Relaxed surfaces of In2SeS2 (I41md)

Miller indices refer to the conventional cell with roughly a = 7.5 Å, c = 11.6 Å. A slab's termination, or an adsorbate's site, needn't be the most stable one. Unless it was free, the lattice is the bulk crystal's, which may come from another functional.

A (110) slab (24 In, 24 S and 12 Se atoms), relaxed in r2SCAN+rVV10 with the first 22 atoms held:
60
Lattice="7.644 0 0 1.2531 15.2365 0 0 0 29.8766" pbc="T T F"
Se 7.077 2.999 12.349
Se 7.704 10.617 12.349
S 3.199 1.188 13.644
S 3.513 4.997 13.643
In 5.271 6.729 13.561
S 3.826 8.806 13.644
S 4.139 12.615 13.643
In 5.898 14.347 13.561
In 4.958 2.92 13.726
In 5.585 10.538 13.726
Se 7.391 6.808 14.938
Se 8.017 14.426 14.938
S 1.446 3.091 16.232
S 5.268 3.091 16.234
In 3.316 4.702 16.15
S 2.072 10.709 16.232
S 5.894 10.709 16.234
In 3.943 12.32 16.15
In 7.138 4.702 16.316
In 7.765 12.32 16.316
Se 3.569 6.808 17.528
Se 4.195 14.426 17.528
S 1.837 12.547 7.05
Se 3.435 8.26 7.313
S 7.769 5.1 7.614
In 1.413 7.088 8.289
In 2.221 10.348 8.251
S 7.569 9.18 8.414
S 7.203 1.237 8.468
In 1.88 14.174 8.695
In 1.028 3.283 8.786
Se 3.274 2.977 9.843
Se 3.394 10.957 10.441
In 7.414 8.617 10.833
S 1.675 6.938 10.855
In 6.782 0.916 10.974
S 5.56 6.962 11.032
S 6.194 14.516 11.005
In 3.572 8.528 11.098
S 2.318 14.458 11.103
In 2.961 0.858 11.172
In 1.404 6.642 18.692
In 1.741 10.623 18.71
S 7.99 12.663 18.842
S 6.958 1.172 18.886
S 7.249 5.039 18.85
S 7.633 8.783 18.864
In 1.126 2.904 19.03
In 2.135 14.459 19.009
Se 3.592 2.341 19.164
Se 3.893 10.551 20.064
In 3.755 8.279 21.012
In 7.38 7.844 21.106
S 1.902 6.694 21.332
In 3.017 1.316 21.45
In 6.983 1.068 21.474
S 2.55 14.589 21.458
Se 0.988 3.042 21.888
S 5.509 7.406 22.435
S 4.971 0.606 22.72

A (100) slab (12 In, 12 S and 6 Se atoms), relaxed in r2SCAN+rVV10:
30
Lattice="7.324 0 0 0 11.2445 0 0 0 25.3279" pbc="T T F"
In 0 8.032 6.841
S 3.662 4.492 7.64
Se 3.662 2.415 8.475
S 1.824 7.999 8.907
S 5.5 7.999 8.907
Se 0 3.961 9.327
In 1.926 5.586 9.25
In 5.398 5.586 9.25
In 0 8.401 10.584
S 0 10.886 10.813
In 3.662 2.964 10.996
S 3.662 5.432 11.066
S 1.843 2.411 12.664
S 5.481 2.411 12.664
Se 0 6.913 12.664
Se 3.662 9.576 12.664
In 1.709 11.174 12.664
In 5.615 11.174 12.664
In 3.662 2.964 14.332
S 3.662 5.432 14.261
S 0 10.886 14.515
In 0 8.401 14.744
Se 0 3.961 16
In 1.926 5.586 16.078
In 5.398 5.586 16.078
S 1.824 7.999 16.42
S 5.5 7.999 16.42
Se 3.662 2.415 16.853
S 3.662 4.492 17.687
In 0 8.032 18.487

A (110) slab (12 In, 12 S and 6 Se atoms), relaxed in r2SCAN+rVV10 with the first 14 atoms held:
30
Lattice="7.644 0 0 -0.6265 7.6182 0 0 0 30.0424" pbc="T T F"
In 4.641 0.893 12.349
S 2.063 6.9 12.432
S 5.885 6.9 12.431
In 0.819 0.893 12.515
Se 4.389 2.999 13.726
In 6.195 6.729 14.938
S 0.623 1.188 15.022
S 0.309 4.997 15.021
In 6.508 2.92 15.104
Se 4.075 6.808 16.316
In 0.506 4.702 17.528
S 2.376 3.091 17.61
S 6.198 3.091 17.611
In 4.328 4.702 17.694
S 1.263 2.524 7.29
In 1.222 4.846 7.64
Se 0.171 6.91 8.531
S 3.526 4.944 8.853
In 2.512 2.684 9.47
S 4.452 1.188 9.807
In 2.333 6.779 9.958
Se 0.833 3.107 11.359
Se 0.52 6.916 18.684
In 2.647 2.97 20.084
S 4.138 4.997 20.235
In 2.199 6.493 20.573
S 3.839 1.135 21.19
Se 0.485 3.101 21.511
In 1.535 1.037 22.403
S 0.95 6.334 22.752

A (101) slab (12 In, 12 S and 6 Se atoms), relaxed in r2SCAN+rVV10 with the first 13 atoms held:
30
Lattice="7.324 0 0 -3.662 6.7097 0 0 0 31.9984" pbc="T T F"
In 0 4.131 12.554
Se 0 1.716 13.307
S 0 6.134 13.998
Se 3.662 4.072 14.841
In -1.714 5.423 15.721
In 1.714 5.423 15.721
In 0 2.004 15.819
S 1.832 0.78 17.068
S 5.492 0.78 17.068
S 0 4.135 17.068
In 0 0.133 18.691
Se 3.662 4.429 19.444
S 0 2.137 20.135
Se 0 5.122 7.247
S 3.662 3.874 7.513
Se 0 2.795 7.773
In 2.13 3.175 9.235
In 5.194 3.175 9.235
In 0 6.032 9.685
S 3.662 1.615 10.543
S -1.84 4.911 10.958
S 1.84 4.911 10.958
Se 3.662 0.106 20.971
In 1.718 1.46 21.871
In 5.606 1.46 21.871
In 3.662 4.658 22.006
S 0 0.128 23.188
S -1.83 3.492 23.213
S 1.83 3.492 23.213
In 3.662 2.524 25.043

A (213) slab (20 In, 20 S and 10 Se atoms), relaxed in r2SCAN+rVV10 with the first 19 atoms held:
50
Lattice="7.644 0 0 3.5087 15.9967 0 0 0 26.6324" pbc="T T F"
S 3.003 5.21 11.181
S 6.825 5.209 11.181
S 4.758 13.207 11.18
In 7.134 7.603 11.945
In 4.954 15.572 12.063
In 8.776 15.733 12.103
Se 5.015 8.96 12.196
S 5.071 2.242 12.414
Se 8.837 11.475 12.813
In 3.312 12.794 13.217
S 8.893 7.27 13.647
S 6.825 15.268 13.647
S 10.647 15.27 13.648
In 3.626 1.666 14.411
In 9.09 9.635 14.53
In 5.268 9.796 14.569
Se 1.506 3.023 14.662
S 5.071 12.302 14.88
Se 5.328 5.538 15.279
S 7.235 10.978 7.359
Se 2.091 4.281 7.609
S 4.56 14.385 7.622
In 5.116 12.069 7.664
Se 4.733 7.47 7.958
S 4.024 3.46 8.392
In 6.677 8.96 8.452
S 3.172 11.072 8.689
In 2.974 13.481 9.309
In 4.906 5.583 9.613
In 8.806 5.648 9.631
Se 8.444 14.754 9.831
S 8.548 8.162 9.881
Se 1.062 1.533 10.525
In 3.247 2.73 10.769
In 7.483 6.831 15.682
S 5.451 1.306 16.085
S 3.304 9.315 16.114
S 7.133 9.316 16.118
Se 9.234 13.373 16.774
In 3.552 11.699 16.913
In 5.618 3.687 16.983
In 1.661 3.914 17.049
S 1.524 6.357 17.399
In 6.857 12.892 17.456
In 3.697 0.919 17.753
Se 5.638 15.105 18.152
S 3.6 3.269 18.533
S 7.42 3.352 18.593
S 5.288 11.478 18.606
In 7.42 5.997 19.514

A (211) slab (16 In, 16 S and 8 Se atoms), relaxed in r2SCAN+rVV10 with the first 13 atoms held:
40
Lattice="7.644 0 0 -2.8822 12.5461 0 0 0 27.7103" pbc="T T F"
Se 1.506 9.815 11.537
In 6.821 1.31 12.038
S 0.936 2.922 12.678
In -0.51 4.848 13.459
In -2.063 11.233 13.51
In 1.759 11.164 13.661
Se 5.328 8.746 13.895
S 2.689 0.12 14.25
S 1.249 6.392 14.249
S 6.511 0.119 14.251
Se 5.015 4.208 14.682
In -0.196 8.249 15.183
S 1.563 9.861 15.823
In 3.281 2.147 7.643
S 4.691 4.794 7.885
S 4.244 9.026 8.442
Se 0.77 2.826 8.555
In 3.822 6.758 8.961
In 5.089 4.167 10.272
In 1.208 4.249 10.514
In 3.714 10.2 10.473
Se 4.589 1.779 10.935
S -2.302 11.922 11.042
S -0.812 5.731 11.089
S 3.139 5.746 11.107
In 1.362 5.425 16.593
In 0.168 11.889 16.623
Se 1.159 2.84 16.752
In 5.539 5.158 17.004
S -0.479 6.999 17.367
S 4.607 1.006 17.463
S 3.302 5.737 18.04
Se -1.908 11.645 18.095
In 3.36 3.145 18.371
S 5.858 3.746 19.02
In -0.028 1.818 19.154
Se -0.343 10.804 19.687
In 4.09 0.343 19.903
S 2.271 2.18 20.361
S 6.329 0.471 20.796

A (110) slab (24 In, 24 S and 12 Se atoms), relaxed in r2SCAN+rVV10 with the first 28 atoms held:
60
Lattice="7.644 0 0 -1.2531 15.2365 0 0 0 30.0424" pbc="T T F"
In 4.641 0.893 12.349
In 4.015 8.511 12.349
S 2.063 6.9 12.432
S 5.885 6.9 12.431
S 1.436 14.519 12.432
S 5.258 14.519 12.431
In 0.819 0.893 12.515
In 0.193 8.511 12.515
Se 4.389 2.999 13.726
Se 3.762 10.617 13.726
In 6.195 6.729 14.938
In 5.568 14.347 14.938
S 0.623 1.188 15.022
S 0.309 4.997 15.021
S -0.004 8.806 15.022
S -0.317 12.615 15.021
In 6.508 2.92 15.104
In 5.881 10.538 15.104
Se 4.075 6.808 16.316
Se 3.449 14.426 16.316
In 0.506 4.702 17.528
In -0.121 12.32 17.528
S 2.376 3.091 17.61
S 6.198 3.091 17.611
S 1.75 10.709 17.61
S 5.572 10.709 17.611
In 4.328 4.702 17.694
In 3.701 12.32 17.694
S 5.624 10.595 7.021
S 1.505 10.694 7.259
In -0.459 12.142 7.909
In 3.701 11.019 8.425
Se -0.23 14.47 8.685
Se 0.066 6.872 8.824
In 0.799 9.253 9.182
S 4.044 4.965 9.317
S 4.492 1.21 9.842
In 2.309 6.493 9.921
S 3.415 8.873 9.852
S 3.916 12.821 9.956
In 1.951 14.196 9.953
In 2.947 3.059 10.176
Se 0.641 3.022 11.148
Se -0.138 10.63 11.132
Se 0.326 6.829 18.896
Se -0.45 14.439 18.914
In 2.633 6.87 19.865
S 4.858 1.398 20.091
In 2.891 2.769 20.092
In 1.995 10.304 20.12
S 4.179 5.02 20.199
S 3.1 12.684 20.189
S 3.73 8.775 20.725
In 0.482 13.061 20.865
Se -0.242 10.679 21.23
Se 0.707 3.044 21.352
In 3.388 14.825 21.615
In 0.481 0.715 22.126
S 1.193 14.507 22.783
S 5.313 14.402 23.016
